Relaxed structures from a DFT study of interstitial H in amorphous In-Ga-Zn oxide (In:Ga:Zn = 3:2:1)

They can include metastable forms and reference structures, such as a clean host or a free molecule. Learned potentials proposed many of the starting structures, and made any amorphous part.

A periodic cell (Ga24HIn36O102Zn12, charge -1), relaxed in r2SCAN:
175
Lattice="12.9878 0 0 0 12.9878 0 0 0 12.9878" pbc="T T T"
O 10.208 11.441 0.107
O 0.631 11.785 0.095
In 0.249 4.398 0.2
O 8.973 9.186 0.387
Ga 10.271 0.284 0.512
O 0.624 2.393 0.789
O 12.3 9.466 0.753
In 2.666 11.924 0.837
O 2.958 5.835 0.923
Ga 0.425 8.05 0.948
Ga 4.242 4.477 1.09
O 5.451 0.574 1.178
In 7.39 1.428 1.245
O 10.546 6.768 1.293
O 5.662 5.573 1.447
O 6.573 8.121 1.42
O 7.518 3.556 1.493
O 0.118 6.25 1.453
O 11.568 4.013 1.559
In 8.62 7.503 1.628
In 5.918 10.155 1.607
Ga 12.463 11.202 1.559
O 9.542 1.436 1.838
Zn 9.306 10.472 1.819
O 11.718 12.974 1.921
O 3.938 10.808 2.018
In 2.094 2.428 2.249
O 7.603 11.295 2.169
In 11.88 2.11 2.3
O 1.604 8.356 2.321
Ga 11.516 5.654 2.368
O 4.053 3.215 2.476
O 2.782 0.427 2.595
In 1.99 6.349 2.766
O 10.933 10.656 2.799
O 0.879 11.009 2.823
O 1.508 4.326 2.983
In 4.825 0.689 3.144
Ga 7.359 4.441 3.086
In 5.617 7.12 3.058
O 7.699 6.249 3.191
O 8.888 8.505 3.449
O 6.946 1.232 3.582
O 0.562 1.764 3.597
O 5.341 9.268 3.616
Zn 9.105 1.738 3.714
Ga 0.896 9.344 3.814
Zn 10.86 12.348 3.753
O 3.861 6.354 3.891
O 12.344 8.194 3.863
Ga 3.844 10.485 3.862
In 1.3 12.752 4.024
Zn 4.104 4.352 4.121
O 11.035 5.544 4.142
In 7.421 12.032 4.1
O 8.572 3.553 4.186
O 5.333 11.882 4.24
O 10.988 2.47 4.278
In 10.633 9.188 4.332
O 6.019 4.316 4.398
O 2.658 9.146 4.619
O 9.215 12.966 4.556
Ga 8.29 7.234 4.809
Zn 1.158 4.354 4.859
O 1.217 6.387 4.856
O 12.379 12.697 4.917
Ga 10.204 4.056 4.962
O 2.905 11.727 5.009
O 4.654 1.445 5.114
Zn 12.277 6.806 5.209
O 6.422 7.561 5.269
Ga 6.112 9.395 5.354
O 7.611 10.414 5.442
In 6.602 2.514 5.467
O 0.318 10.126 5.526
O 2.949 3.736 5.593
In 12.44 1.799 5.694
O 10.515 10.771 5.68
In 2.872 7.307 5.761
O 1.522 0.987 5.949
Ga 3.098 1.927 5.902
O 8.178 5.767 6.005
O 9.557 8.054 5.958
O 12.95 3.79 6.193
Zn 4.629 12.205 6.221
Ga 12.118 11.401 6.262
Zn 9.204 0.244 6.509
In 6.158 5.694 6.53
O 4.88 10.133 6.476
In 2.066 10.5 6.577
O 8.241 1.933 6.651
O 10.23 3.991 6.786
O 11.057 0.661 6.915
O 4.095 6.049 6.858
O 11.632 6.521 7.003
In 9.054 9.845 6.959
O 5.716 3.618 7.073
H 1.335 5.792 7.413
O 2.544 8.655 7.38
O 5.865 0.035 7.49
Ga 12.852 5.217 7.461
In 9.614 6.038 7.51
O 3.326 1.886 7.75
In 3.623 4.172 7.689
O 0.226 11.699 7.737
O 8.796 11.858 7.824
Ga 9.04 3.012 7.949
O 3.08 11.915 7.861
In 1.635 0.453 8.039
Zn 4.387 9.592 8.212
O 0.019 1.773 8.35
O 7.397 9.543 8.359
O 10.692 10.006 8.382
Ga 11.352 0.949 8.674
In 5.245 1.654 8.723
O 8.575 4.604 8.742
O 6.163 6.187 8.661
In 6.805 11.618 8.691
O 2.088 3.988 9.144
O 12.285 4.613 9.131
O 9.411 7.493 9.051
Zn 1.83 8.422 9.192
O 7.198 2.278 9.299
O 10.115 2.14 9.359
Ga 0.47 3.221 9.389
Ga 9.764 11.348 9.411
O 4.696 3.649 9.545
O 0.218 7.437 9.453
In 11.367 8.36 9.467
In 6.717 4.36 9.639
Ga 12.974 11.354 9.632
O 3.912 8.439 9.681
O 5.071 10.846 9.666
O 11.283 12.418 9.71
Ga 5.088 7.043 9.821
Ga 8.062 8.539 9.769
O 1.634 10.295 9.79
In 3.2 11.932 10.162
O 1.154 12.869 10.165
O 8.113 12.327 10.285
O 4.472 0.645 10.414
Zn 12.94 5.91 10.565
O 9.119 9.936 10.66
O 6.543 8.001 10.792
O 12.229 10.046 10.788
In 3.159 4.236 10.912
In 8.04 1.408 10.972
O 3.937 6.153 10.992
O 0.123 2.72 11.104
In 10.947 2.992 11.249
In 4.838 9.622 11.418
O 10.948 7.593 11.477
O 6.424 4.998 11.625
O 8.965 3.208 11.747
O 1.432 5.318 11.727
Zn 1.198 9.998 11.756
O 11.515 4.961 11.879
O 3.155 10.823 12.005
In 0.573 0.854 12.152
In 8.16 11.208 12.193
O 6.58 2.254 12.302
In 10.783 9.524 12.285
O 11.37 1.22 12.355
In 4.618 1.434 12.38
Ga 2.906 6.96 12.404
O 1.455 8.124 12.384
Ga 10.28 6.218 12.488
O 6.232 10.648 12.592
O 2.668 0.681 12.688
O 3.774 3.372 12.677
Ga 7.648 4.114 12.703
In 6.19 6.824 12.695
O 4.429 8.048 12.732
O 8.438 0.281 12.759
O 8.453 5.992 12.908

A periodic cell (Ga24HIn36O102Zn12, charge -1), relaxed in HSE06:
175
Lattice="12.9878 0 0 0 12.9878 0 0 0 12.9878" pbc="T T T"
O 10.162 11.445 0.1
O 0.651 11.799 0.137
In 0.224 4.372 0.161
O 9.006 9.152 0.409
Ga 10.246 0.284 0.515
O 0.645 2.393 0.792
O 12.313 9.473 0.754
In 2.692 11.941 0.827
O 2.948 5.86 0.911
Ga 0.426 8.042 0.955
Ga 4.229 4.499 1.066
O 5.45 0.616 1.195
In 7.381 1.449 1.235
O 10.53 6.717 1.297
O 5.642 5.601 1.398
O 0.113 6.237 1.43
O 6.591 8.118 1.423
O 7.509 3.571 1.488
O 11.58 3.973 1.536
In 8.629 7.485 1.641
In 5.935 10.139 1.598
Ga 12.474 11.2 1.586
O 9.482 1.396 1.837
Zn 9.303 10.474 1.803
O 11.694 12.967 1.93
O 3.957 10.817 1.998
O 7.596 11.275 2.182
In 11.914 2.087 2.285
In 2.098 2.429 2.26
Ga 11.533 5.612 2.341
O 1.583 8.325 2.345
O 4.027 3.251 2.451
O 2.802 0.434 2.61
In 1.984 6.322 2.759
O 10.922 10.651 2.805
O 0.866 10.998 2.862
O 1.487 4.316 2.993
In 5.617 7.111 3.032
Ga 7.389 4.425 3.101
In 4.839 0.671 3.158
O 7.669 6.244 3.196
O 8.89 8.473 3.458
O 6.944 1.227 3.619
O 0.574 1.725 3.583
O 5.344 9.264 3.597
Zn 9.104 1.733 3.715
Ga 0.904 9.332 3.835
Ga 3.857 10.483 3.836
Zn 10.873 12.331 3.784
O 3.87 6.346 3.863
O 12.34 8.225 3.91
In 1.319 12.742 4.032
Zn 4.126 4.348 4.117
O 11.096 5.515 4.116
In 7.437 12.032 4.091
O 11.014 2.442 4.245
O 8.633 3.57 4.164
O 5.354 11.872 4.233
In 10.61 9.18 4.328
O 6.04 4.259 4.383
O 2.684 9.139 4.609
O 9.218 12.956 4.567
Ga 8.256 7.244 4.822
Ga 10.267 4.039 4.932
Zn 1.183 4.363 4.882
O 1.237 6.391 4.853
O 12.401 12.668 4.947
O 2.929 11.721 4.989
O 4.651 1.415 5.131
Zn 12.291 6.796 5.204
O 6.398 7.574 5.27
Ga 6.107 9.406 5.335
O 7.608 10.419 5.436
In 6.58 2.502 5.494
O 2.964 3.716 5.59
O 0.39 10.105 5.571
In 12.453 1.776 5.667
In 2.886 7.3 5.745
O 10.555 10.74 5.694
O 1.53 0.979 5.947
Ga 3.103 1.916 5.918
O 8.141 5.794 6.023
O 9.525 8.068 5.965
O 12.929 3.763 6.161
Zn 4.667 12.215 6.203
Ga 12.168 11.342 6.265
Zn 9.208 0.271 6.515
O 4.879 10.139 6.471
In 2.159 10.475 6.55
In 6.143 5.704 6.553
O 8.227 1.957 6.665
O 10.235 4.028 6.754
O 4.083 6.028 6.829
O 11.033 0.778 6.908
O 11.612 6.497 6.985
In 9.054 9.861 6.956
O 5.697 3.638 7.063
Ga 12.806 5.173 7.439
H 1.295 5.754 7.386
O 2.578 8.636 7.372
O 5.847 0.038 7.525
In 9.595 6.059 7.498
In 3.621 4.166 7.688
O 3.316 1.873 7.76
O 0.184 11.729 7.766
O 8.801 11.865 7.816
Ga 9.091 3.039 7.912
O 3.055 11.904 7.869
In 1.617 0.431 8.03
Zn 4.428 9.593 8.223
O 0.045 1.764 8.379
O 7.406 9.567 8.367
O 10.668 9.998 8.4
Ga 11.361 0.969 8.667
O 8.554 4.6 8.707
O 6.125 6.179 8.669
In 6.815 11.633 8.693
In 5.202 1.641 8.764
O 2.089 3.987 9.142
O 12.289 4.59 9.123
O 9.41 7.494 9.057
Zn 1.816 8.439 9.165
O 10.13 2.172 9.347
O 7.132 2.269 9.333
Ga 0.48 3.215 9.41
Ga 9.761 11.357 9.406
O 4.675 3.663 9.538
O 0.195 7.463 9.461
In 11.35 8.374 9.492
In 6.704 4.35 9.615
Ga 12.959 11.37 9.646
O 3.937 8.454 9.691
O 5.078 10.868 9.669
O 11.263 12.44 9.701
Ga 8.073 8.556 9.768
O 1.617 10.296 9.804
Ga 5.095 7.052 9.852
In 3.186 11.926 10.157
O 1.151 12.86 10.188
O 8.102 12.345 10.271
O 4.436 0.643 10.444
Zn 12.94 5.901 10.531
O 9.11 9.956 10.668
O 6.561 8.005 10.788
O 12.209 10.07 10.804
In 3.15 4.275 10.903
In 8 1.42 10.977
O 3.922 6.181 11.015
O 0.091 2.699 11.111
In 10.923 2.975 11.256
In 4.853 9.65 11.41
O 10.93 7.608 11.488
O 6.445 5.018 11.591
O 8.947 3.196 11.747
O 1.393 5.273 11.704
Zn 1.198 10.003 11.761
O 11.477 4.948 11.866
O 3.169 10.839 11.999
In 0.576 0.856 12.166
In 8.155 11.238 12.165
O 6.559 2.267 12.314
In 10.78 9.53 12.303
O 11.367 1.225 12.389
In 4.601 1.46 12.393
Ga 2.957 7.021 12.436
O 1.481 8.138 12.411
Ga 10.268 6.22 12.481
O 3.779 3.399 12.647
O 6.257 10.637 12.594
O 8.416 0.294 12.738
O 2.666 0.699 12.714
Ga 7.631 4.117 12.693
In 6.232 6.837 12.685
O 4.481 8.082 12.725
O 8.441 6.002 12.905

A periodic cell (Ga24HIn36O102Zn12, charge -1), relaxed in r2SCAN:
175
Lattice="12.9878 0 0 0 12.9878 0 0 0 12.9878" pbc="T T T"
O 10.281 11.521 0.102
O 0.731 11.726 0.091
Ga 10.424 0.389 0.391
In 0.129 4.45 0.372
O 9.007 9.258 0.408
O 0.582 2.445 0.831
In 2.756 11.911 0.805
O 12.273 9.483 0.883
O 2.946 5.862 1.022
O 5.409 0.549 1.148
Ga 4.225 4.486 1.083
Ga 0.391 8.07 1.086
In 7.377 1.357 1.227
O 10.534 6.777 1.331
O 6.541 8.106 1.39
O 7.549 3.469 1.469
O 5.696 5.48 1.603
O 0.08 6.279 1.647
In 8.619 7.557 1.591
In 5.915 10.16 1.568
Ga 12.545 11.237 1.579
O 11.512 4.083 1.698
O 11.814 0.018 1.825
O 9.688 1.484 1.79
Zn 9.358 10.558 1.822
O 3.953 10.809 2.054
O 7.601 11.317 2.13
In 2.027 2.463 2.33
In 11.802 2.154 2.367
O 4.002 3.217 2.472
Ga 11.432 5.717 2.526
O 1.572 8.346 2.469
O 2.737 0.45 2.623
O 10.95 10.696 2.837
In 1.937 6.343 2.905
O 0.875 10.991 2.91
Ga 7.215 4.465 2.964
In 5.603 7.109 3.046
In 4.784 0.685 3.13
O 7.826 6.197 3.075
O 1.544 4.334 3.252
O 8.988 8.488 3.436
O 6.912 1.178 3.497
O 0.482 1.776 3.636
Zn 9.098 1.752 3.647
O 5.339 9.268 3.606
Zn 10.863 12.396 3.709
Ga 0.871 9.346 3.944
Ga 3.861 10.484 3.914
O 3.826 6.396 3.953
Zn 3.997 4.356 4.117
O 12.346 8.134 4.089
In 7.398 12.034 4.084
In 1.312 12.751 4.067
O 8.349 3.455 4.154
O 10.867 2.582 4.327
O 10.934 5.573 4.282
O 5.314 11.903 4.278
O 5.942 4.42 4.39
In 10.667 9.234 4.372
O 9.203 12.985 4.514
Ga 8.438 7.153 4.679
O 2.656 9.161 4.728
O 12.363 12.7 4.891
O 6.544 7.473 5.039
O 4.614 1.546 5.073
Ga 9.844 4.173 5.051
O 2.911 11.716 5.064
Zn 1.135 4.425 5.151
O 1.194 6.399 5.171
Ga 6.182 9.298 5.312
In 6.549 2.536 5.398
O 7.618 10.407 5.413
Zn 12.214 6.745 5.479
In 12.355 1.788 5.63
O 0.297 10.172 5.609
O 2.956 3.785 5.702
O 8.484 5.56 5.741
O 10.502 10.797 5.71
In 2.966 7.334 5.822
O 1.502 1.002 5.963
Ga 3.079 1.957 5.96
O 9.469 8.07 6.024
In 6.258 5.66 6.316
Ga 12.076 11.487 6.321
Zn 4.618 12.115 6.276
O 12.953 3.667 6.438
O 4.938 10.014 6.446
Zn 9.202 0.292 6.471
O 8.109 1.891 6.642
In 2.059 10.476 6.652
O 10.21 3.612 6.84
O 11.099 0.508 6.916
O 4.255 6.145 6.929
In 9.026 9.922 6.969
O 5.738 3.687 7.074
O 11.343 6.256 7.16
O 5.807 0.038 7.518
Ga 11.691 4.507 7.507
O 2.594 8.634 7.503
In 9.155 6.401 7.599
In 3.671 4.282 7.731
O 7.035 7.052 7.729
O 3.246 1.901 7.811
O 0.239 11.664 7.793
O 8.805 11.952 7.843
O 3.083 11.905 7.872
Ga 8.735 2.953 8.039
In 1.616 0.414 8.057
Zn 4.495 9.35 8.16
O 12.96 1.69 8.441
O 10.682 10.006 8.398
O 7.551 9.695 8.53
Ga 11.286 0.903 8.68
O 8.457 4.649 8.675
In 6.777 11.667 8.738
In 5.159 1.646 8.756
O 1.911 4.418 8.868
Ga 0.626 3.2 9.237
Zn 1.668 8.335 9.164
O 9.936 2.011 9.332
O 7.118 2.385 9.294
Ga 6.023 6.952 9.291
O 9.51 7.531 9.302
O 12.018 4.202 9.356
O 0.134 7.284 9.397
Ga 9.78 11.385 9.403
O 4.556 8.062 9.543
In 11.41 8.395 9.539
O 4.489 3.574 9.621
O 5.043 10.721 9.588
In 6.496 4.452 9.71
Ga 0.027 11.329 9.682
O 1.695 10.162 9.82
O 11.303 12.406 9.755
Ga 8.274 8.722 9.924
In 3.271 11.831 10.149
H 3.773 6.886 10.23
O 1.222 12.764 10.193
O 8.059 12.354 10.315
O 4.547 0.548 10.438
Zn 12.866 5.887 10.639
O 3.126 6.311 10.715
O 6.868 7.968 10.844
O 12.295 10.016 10.813
O 9.288 10.081 10.769
In 8.027 1.42 10.925
O 1.129 2.709 10.931
In 2.811 4.168 10.891
In 10.851 3.132 11
In 4.971 9.436 11.296
O 11.063 7.606 11.595
O 8.922 3.244 11.659
O 6.262 4.895 11.818
Zn 1.305 10.006 11.822
O 11.471 4.924 11.928
O 1.24 5.351 11.915
O 3.287 10.73 11.999
In 0.729 0.955 12.092
O 11.511 1.407 12.138
In 8.192 11.274 12.247
In 4.604 1.504 12.349
O 6.59 2.197 12.282
In 10.854 9.573 12.343
Ga 10.278 6.237 12.527
Ga 2.769 6.918 12.46
O 1.416 8.171 12.54
O 6.279 10.559 12.537
O 3.765 3.457 12.626
O 4.444 7.841 12.556
O 8.541 0.353 12.743
O 2.722 0.684 12.732
Ga 7.636 4.06 12.707
In 6.267 6.789 12.659
O 8.448 5.984 12.875

A periodic cell (Ga24HIn36O102Zn12, charge -1), relaxed in HSE06:
175
Lattice="12.9878 0 0 0 12.9878 0 0 0 12.9878" pbc="T T T"
O 10.23 11.529 0.077
O 0.781 11.672 0.117
In 0.118 4.458 0.349
Ga 10.428 0.39 0.389
O 9.023 9.233 0.416
O 0.598 2.467 0.824
In 2.793 11.915 0.79
O 12.26 9.481 0.888
O 2.925 5.87 1.011
Ga 4.207 4.498 1.071
Ga 0.385 8.071 1.096
O 5.365 0.567 1.152
In 7.324 1.374 1.215
O 10.523 6.747 1.334
O 6.547 8.094 1.394
O 7.551 3.472 1.468
O 5.675 5.496 1.576
O 0.073 6.276 1.642
In 8.623 7.548 1.596
In 5.925 10.136 1.563
Ga 12.575 11.223 1.592
O 11.535 4.072 1.688
O 9.753 1.505 1.784
Zn 9.356 10.556 1.8
O 11.827 12.973 1.797
O 3.976 10.822 2.05
O 7.591 11.283 2.142
In 2.014 2.466 2.342
In 11.803 2.145 2.352
O 3.968 3.244 2.454
Ga 11.431 5.694 2.517
O 1.544 8.325 2.495
O 2.745 0.466 2.653
O 10.929 10.69 2.845
In 1.93 6.327 2.901
Ga 7.228 4.457 2.972
In 5.607 7.094 3.041
O 0.863 10.981 2.951
In 4.79 0.665 3.143
O 7.812 6.192 3.071
O 1.541 4.332 3.273
O 6.929 1.161 3.444
O 8.995 8.457 3.44
Zn 9.099 1.744 3.622
O 0.464 1.754 3.618
O 5.339 9.265 3.6
Zn 10.878 12.38 3.729
O 3.821 6.401 3.934
Ga 3.87 10.48 3.906
Ga 0.867 9.337 3.968
Zn 3.999 4.359 4.112
O 12.332 8.158 4.135
In 7.41 12.028 4.067
In 1.325 12.747 4.075
O 8.347 3.443 4.165
O 10.868 2.577 4.316
O 10.938 5.553 4.271
O 5.335 11.907 4.291
O 5.946 4.42 4.375
In 10.644 9.235 4.369
O 9.201 12.98 4.513
Ga 8.429 7.148 4.685
O 2.666 9.156 4.726
O 12.382 12.688 4.91
Ga 9.85 4.163 5.046
O 6.538 7.475 5.028
O 4.647 1.571 5.061
O 2.93 11.707 5.056
Zn 1.154 4.428 5.181
O 1.195 6.399 5.181
Ga 6.188 9.301 5.298
In 6.555 2.569 5.408
O 7.621 10.41 5.408
Zn 12.203 6.737 5.484
In 12.354 1.783 5.607
O 0.333 10.164 5.642
O 2.972 3.774 5.713
O 8.479 5.565 5.739
O 10.524 10.783 5.723
In 2.96 7.332 5.812
O 1.527 1.005 5.946
Ga 3.109 1.95 5.964
O 9.452 8.079 6.028
In 6.256 5.684 6.323
Ga 12.104 11.46 6.323
Zn 4.653 12.085 6.289
O 12.936 3.649 6.43
O 4.946 9.998 6.445
Zn 9.204 0.305 6.474
In 2.102 10.467 6.632
O 8.084 1.892 6.656
O 10.195 3.61 6.832
O 11.095 0.557 6.905
O 4.244 6.146 6.902
In 9.026 9.927 6.967
O 5.745 3.728 7.054
O 11.322 6.229 7.156
Ga 11.679 4.486 7.503
O 2.599 8.634 7.496
O 5.793 0.024 7.565
In 9.144 6.398 7.601
In 3.691 4.289 7.725
O 7.032 7.063 7.727
O 3.259 1.871 7.806
O 0.224 11.679 7.809
O 3.066 11.887 7.879
O 8.815 11.954 7.859
In 1.614 0.401 8.039
Ga 8.73 2.958 8.041
Zn 4.505 9.341 8.169
O 12.983 1.678 8.449
O 10.675 9.99 8.396
O 7.556 9.711 8.525
Ga 11.294 0.919 8.668
O 8.453 4.649 8.673
In 5.141 1.629 8.792
In 6.79 11.669 8.757
O 1.927 4.417 8.85
Zn 1.631 8.364 9.137
Ga 0.648 3.193 9.223
O 9.953 2.034 9.323
O 7.094 2.393 9.307
O 12.037 4.186 9.347
Ga 6.025 6.943 9.296
O 9.503 7.543 9.29
O 0.107 7.303 9.393
Ga 9.804 11.372 9.389
O 4.479 3.566 9.605
O 4.561 8.057 9.558
In 11.39 8.403 9.56
O 5.046 10.724 9.592
In 6.481 4.457 9.706
Ga 0.023 11.341 9.694
O 11.296 12.42 9.739
O 1.675 10.165 9.849
Ga 8.27 8.731 9.916
In 3.265 11.82 10.143
O 1.226 12.762 10.204
H 3.777 6.888 10.254
O 8.014 12.393 10.334
O 4.505 0.55 10.46
Zn 12.867 5.852 10.585
O 3.154 6.306 10.759
O 6.873 7.971 10.84
O 12.258 10.033 10.808
O 9.264 10.107 10.759
In 7.981 1.435 10.947
O 1.174 2.7 10.903
In 2.813 4.181 10.881
In 10.83 3.124 11.002
In 4.991 9.445 11.29
O 11.029 7.626 11.598
O 8.91 3.227 11.67
O 6.289 4.904 11.815
Zn 1.317 10.021 11.848
O 11.443 4.917 11.911
O 1.214 5.33 11.883
O 3.321 10.744 11.99
In 0.746 0.988 12.077
O 11.526 1.408 12.128
In 8.18 11.31 12.228
O 6.553 2.192 12.291
In 10.841 9.586 12.348
In 4.572 1.518 12.356
Ga 10.278 6.243 12.524
Ga 2.795 6.954 12.478
O 6.302 10.545 12.543
O 3.771 3.477 12.604
O 4.466 7.865 12.561
O 1.429 8.183 12.566
Ga 7.657 4.091 12.716
In 6.268 6.791 12.654
O 8.521 0.378 12.775
O 2.702 0.697 12.762
O 8.451 5.984 12.878

A periodic cell (Ga24HIn36O102Zn12, charge -1), relaxed in r2SCAN:
175
Lattice="12.9878 0 0 0 12.9878 0 0 0 12.9878" pbc="T T T"
O 10.23 11.436 0.12
O 0.666 11.776 0.12
In 0.217 4.412 0.22
O 9.02 9.183 0.367
Ga 10.293 0.265 0.529
O 0.637 2.421 0.824
O 12.335 9.455 0.768
In 2.719 11.945 0.792
O 2.891 5.789 0.937
Ga 0.446 8.033 0.988
Ga 4.247 4.495 1.079
O 5.463 0.584 1.168
In 7.407 1.438 1.22
O 5.679 5.593 1.349
O 10.58 6.771 1.307
O 7.542 3.556 1.443
O 6.612 8.155 1.364
O 0.147 6.237 1.529
O 11.583 4.037 1.619
In 8.633 7.498 1.579
In 5.935 10.188 1.564
Ga 12.5 11.179 1.592
O 9.601 1.47 1.832
Zn 9.342 10.45 1.822
O 3.955 10.86 2
O 11.732 12.935 1.952
O 7.644 11.298 2.146
In 11.84 2.094 2.276
In 2.064 2.476 2.318
Ga 11.528 5.681 2.433
O 1.629 8.332 2.365
O 4.045 3.215 2.459
O 2.783 0.468 2.583
In 1.996 6.341 2.847
O 10.97 10.605 2.813
O 0.89 10.965 2.875
Ga 7.343 4.445 3.02
In 5.637 7.157 2.951
In 4.831 0.741 3.126
O 7.724 6.236 3.123
O 1.587 4.335 3.224
O 8.975 8.459 3.425
O 6.98 1.256 3.527
O 0.512 1.728 3.591
O 5.355 9.337 3.551
Zn 9.098 1.74 3.696
O 3.917 6.338 3.779
Ga 3.858 10.523 3.833
Zn 10.879 12.285 3.793
Ga 0.955 9.302 3.877
O 12.422 8.101 3.965
In 1.321 12.741 3.999
Zn 4.073 4.352 4.093
In 7.435 12.078 4.055
O 8.55 3.571 4.166
O 11.074 5.553 4.22
O 5.349 11.941 4.244
O 10.974 2.485 4.283
O 6 4.307 4.312
In 10.7 9.12 4.324
O 2.731 9.168 4.643
O 9.24 12.978 4.55
Ga 8.3 7.221 4.742
Ga 10.167 4.062 4.912
O 12.421 12.628 4.948
O 2.934 11.765 4.997
O 4.685 1.542 5.081
Zn 1.235 4.474 5.104
O 1.376 6.446 5.126
O 6.492 7.661 5.102
Ga 6.141 9.465 5.281
Zn 12.418 6.802 5.406
O 7.648 10.471 5.402
In 6.601 2.618 5.458
In 12.454 1.731 5.618
O 0.355 10.049 5.591
O 10.557 10.727 5.643
O 3.026 3.795 5.721
In 3.224 7.312 5.84
O 1.556 1.018 5.937
Ga 3.134 1.939 5.911
O 8.05 5.78 5.978
O 9.515 8.034 5.991
Zn 4.676 12.201 6.231
O 0.003 3.693 6.293
Ga 12.153 11.321 6.289
In 5.938 5.883 6.389
Zn 9.182 0.301 6.491
O 4.95 10.16 6.479
In 2.142 10.499 6.54
O 8.223 2.002 6.625
O 10.229 3.966 6.788
O 11.03 0.714 6.876
In 9.063 9.895 6.927
O 5.706 3.77 7.073
O 11.539 6.4 7.082
Ga 11.879 4.628 7.403
O 2.637 8.714 7.421
O 5.914 0.055 7.487
In 9.386 6.269 7.481
O 3.386 1.83 7.757
In 3.673 4.04 7.791
O 0.223 11.718 7.755
O 8.837 11.901 7.814
O 3.105 11.921 7.857
In 1.64 0.436 8.03
Ga 8.861 2.996 8.067
O 3.088 6.087 8.215
Zn 4.401 9.601 8.224
O 10.733 10.016 8.339
O 0 1.734 8.351
O 7.468 9.582 8.367
Ga 11.319 0.944 8.637
H 2.199 5.974 8.594
O 5.886 6.244 8.599
O 8.523 4.7 8.688
In 6.83 11.617 8.686
In 5.293 1.604 8.778
O 9.41 7.55 9.123
O 2.044 3.883 9.174
O 12.138 4.453 9.205
Zn 1.783 8.517 9.183
O 10.08 2.133 9.349
O 7.256 2.365 9.253
Ga 0.444 3.149 9.415
O 0.243 7.397 9.398
Ga 9.8 11.357 9.392
Ga 4.406 6.804 9.476
In 11.397 8.378 9.465
O 4.688 3.57 9.633
In 6.636 4.483 9.565
O 5.095 10.833 9.636
Ga -0.001 11.39 9.654
O 11.29 12.444 9.716
O 3.834 8.489 9.765
Ga 8.08 8.625 9.842
O 1.63 10.34 9.818
In 3.229 11.912 10.177
O 1.181 12.89 10.169
O 8.103 12.363 10.276
O 4.546 0.589 10.436
Zn 12.861 5.905 10.545
O 9.208 10.013 10.665
O 12.248 10.044 10.774
O 6.692 8.196 10.948
In 8.059 1.42 10.959
In 3.058 4.174 10.975
O 0.123 2.681 11.135
O 3.867 6.083 11.081
In 10.963 2.975 11.245
In 4.947 9.564 11.379
O 11.028 7.582 11.481
O 6.471 5.01 11.568
O 8.991 3.196 11.735
O 1.336 5.271 11.695
Zn 1.26 9.994 11.784
O 11.505 4.944 11.894
O 3.212 10.79 11.998
In 0.587 0.848 12.176
In 8.183 11.223 12.194
O 6.597 2.249 12.264
In 10.828 9.531 12.286
O 11.398 1.221 12.4
In 4.642 1.437 12.376
O 1.461 8.111 12.418
Ga 10.31 6.226 12.496
Ga 2.939 6.992 12.479
O 2.685 0.677 12.628
In 6.217 6.857 12.564
O 6.23 10.745 12.576
O 3.78 3.351 12.697
Ga 7.675 4.135 12.658
O 8.474 0.294 12.763
O 4.448 8.055 12.765
O 8.494 5.985 12.884
